Relaxed crystal structures

TlIn5Se8 (C2/m), relaxed in r2SCAN+rVV10:
{"group": "C2/m", "cell": {"a": 19.804, "b": 4.015, "c": 9.676, "beta": 101.99}, "sites": [["Tl", "2a", 0, 0, 0], ["In", "2d", 0, 0.5, 0.5], ["In", "4i", 0.3606, 0.5, 0.606], ["In", "4i", 0.282, 0.5, 0.1605], ["Se", "4i", 0.4128, 0.5, 0.3786], ["Se", "4i", 0.2604, 0, 0.345], ["Se", "4i", 0.0629, 0.5, 0.2694], ["Se", "4i", 0.3389, 0, 0.0282]]}

TlIr5Se8 (C2/m), relaxed in r2SCAN+rVV10:
{"group": "C2/m", "cell": {"a": 19.172, "b": 3.713, "c": 8.711, "beta": 106.06}, "sites": [["Tl", "2a", 0, 0, 0], ["Ir", "2d", 0, 0.5, 0.5], ["Ir", "4i", 0.342, 0.5, 0.536], ["Ir", "4i", 0.2988, 0.5, 0.1746], ["Se", "4i", 0.4235, 0.5, 0.3643], ["Se", "4i", 0.2641, 0, 0.3501], ["Se", "4i", 0.0837, 0.5, 0.3214], ["Se", "4i", 0.324, 0, 0.0118]]}

Lu5AgSe8 (P-1), relaxed in r2SCAN+rVV10:
{"group": "P-1", "cell": {"a": 7.926, "b": 6.859, "c": 6.937, "alpha": 97.47, "beta": 89, "gamma": 72.98}, "sites": [["Ag", "1a", 0, 0, 0], ["Lu", "1d", 0.5, 0, 0], ["Lu", "2i", 0.133, 0.5055, 0.2372], ["Lu", "2i", 0.2526, -0.009, 0.5009], ["Se", "2i", 0.3124, 0.7605, 0.139], ["Se", "2i", 0.4363, 0.2402, 0.3615], ["Se", "2i", 0.1942, 0.2625, 0.8701], ["Se", "2i", 0.9418, 0.2621, 0.3958]]}

Lu5AgSe8 (C2/m), relaxed in r2SCAN+rVV10:
{"group": "C2/m", "cell": {"a": 13.709, "b": 7.993, "c": 8.036, "beta": 126.16}, "sites": [["Ag", "2b", 0, 0.5, 0], ["Lu", "2a", 0, 0, 0], ["Lu", "2c", 0, 0, 0.5], ["Lu", "2d", 0, 0.5, 0.5], ["Lu", "4f", 0.25, 0.25, 0.5], ["Se", "4i", 0.2498, 0, 0.2538], ["Se", "4i", 0.7513, 0, 0.2622], ["Se", "8j", -0.004, 0.246, 0.2503]]}

TlLu5Se8 (C2/m), relaxed in r2SCAN+rVV10:
{"group": "C2/m", "cell": {"a": 20.584, "b": 4.004, "c": 9.662, "beta": 104.35}, "sites": [["Tl", "2a", 0, 0, 0], ["Lu", "2d", 0, 0.5, 0.5], ["Lu", "4i", 0.3458, 0.5, 0.549], ["Lu", "4i", 0.2973, 0.5, 0.1563], ["Se", "4i", 0.4227, 0.5, 0.3466], ["Se", "4i", 0.2697, 0, 0.3524], ["Se", "4i", 0.0788, 0.5, 0.2992], ["Se", "4i", 0.3337, 0, -0.0001]]}

LiLu5Se8 (P-1), relaxed in r2SCAN+rVV10:
{"group": "P-1", "cell": {"a": 7.914, "b": 6.839, "c": 6.893, "alpha": 98.2, "beta": 89.2, "gamma": 73.24}, "sites": [["Li", "1a", 0, 0, 0], ["Lu", "1d", 0.5, 0, 0], ["Lu", "2i", 0.1335, 0.5062, 0.2413], ["Lu", "2i", 0.2534, -0.0088, 0.498], ["Se", "2i", 0.3076, 0.7619, 0.1333], ["Se", "2i", 0.4365, 0.243, 0.3658], ["Se", "2i", 0.1843, 0.2488, 0.8764], ["Se", "2i", 0.9422, 0.2579, 0.3876]]}

LiLu5Se8 (Cm), relaxed in r2SCAN+rVV10:
{"group": "Cm", "cell": {"a": 12.648, "b": 5.563, "c": 11.315, "beta": 117.55}, "sites": [["Li", "2a", 0.25, 0, 0.375], ["Lu", "2a", 0.7425, 0, 0.1095], ["Lu", "2a", 0.5054, 0, 0.2377], ["Lu", "2a", -0.0006, 0, 0.4892], ["Lu", "2a", 0.4864, 0, 0.7337], ["Lu", "2a", 0.248, 0, 0.8552], ["Se", "2a", 0.496, 0, -0.0138], ["Se", "2a", 0.2564, 0, 0.1086], ["Se", "2a", -0.0049, 0, 0.2405], ["Se", "2a", 0.7472, 0, 0.3551], ["Se", "2a", 0.4891, 0, 0.4822], ["Se", "2a", 0.2446, 0, 0.6132], ["Se", "2a", -0.0005, 0, 0.7317], ["Se", "2a", 0.7352, 0, 0.8623]]}

CsLu5Se8 (C2/m), relaxed in r2SCAN+rVV10:
{"group": "C2/m", "cell": {"a": 20.55, "b": 4.018, "c": 9.859, "beta": 103.81}, "sites": [["Cs", "2a", 0, 0, 0], ["Lu", "2d", 0, 0.5, 0.5], ["Lu", "4i", 0.3436, 0.5, 0.5385], ["Lu", "4i", 0.2969, 0.5, 0.1561], ["Se", "4i", 0.4234, 0.5, 0.3441], ["Se", "4i", 0.2678, 0, 0.3477], ["Se", "4i", 0.0838, 0.5, 0.3136], ["Se", "4i", 0.3329, 0, 0.0019]]}

CsLu5Se8 (Immm), relaxed in r2SCAN+rVV10:
{"group": "Immm", "cell": {"a": 11.895, "b": 4.018, "c": 16.563}, "sites": [["Cs", "2a", 0, 0, 0], ["Lu", "2c", 0.5, 0.5, 0], ["Lu", "8m", 0.3251, 0, 0.1689], ["Se", "8m", 0.3302, 0, 0.335], ["Se", "4e", 0.3372, 0, 0], ["Se", "4i", 0, 0, 0.3319]]}

CsLu5Se8 (C2/m), relaxed in r2SCAN+rVV10:
{"group": "C2/m", "cell": {"a": 20.637, "b": 4.01, "c": 9.628, "beta": 91.9}, "sites": [["Cs", "2a", 0, 0, 0], ["Lu", "2c", 0, 0, 0.5], ["Lu", "4i", 0.1606, 0.5, 0.4842], ["Lu", "4i", 0.2798, 0.5, 0.1561], ["Se", "4i", 0.1671, 0.5, -0.0056], ["Se", "4i", 0.0495, 0.5, 0.3301], ["Se", "4i", 0.8844, 0, 0.3451], ["Se", "4i", 0.2252, 0, 0.3336]]}
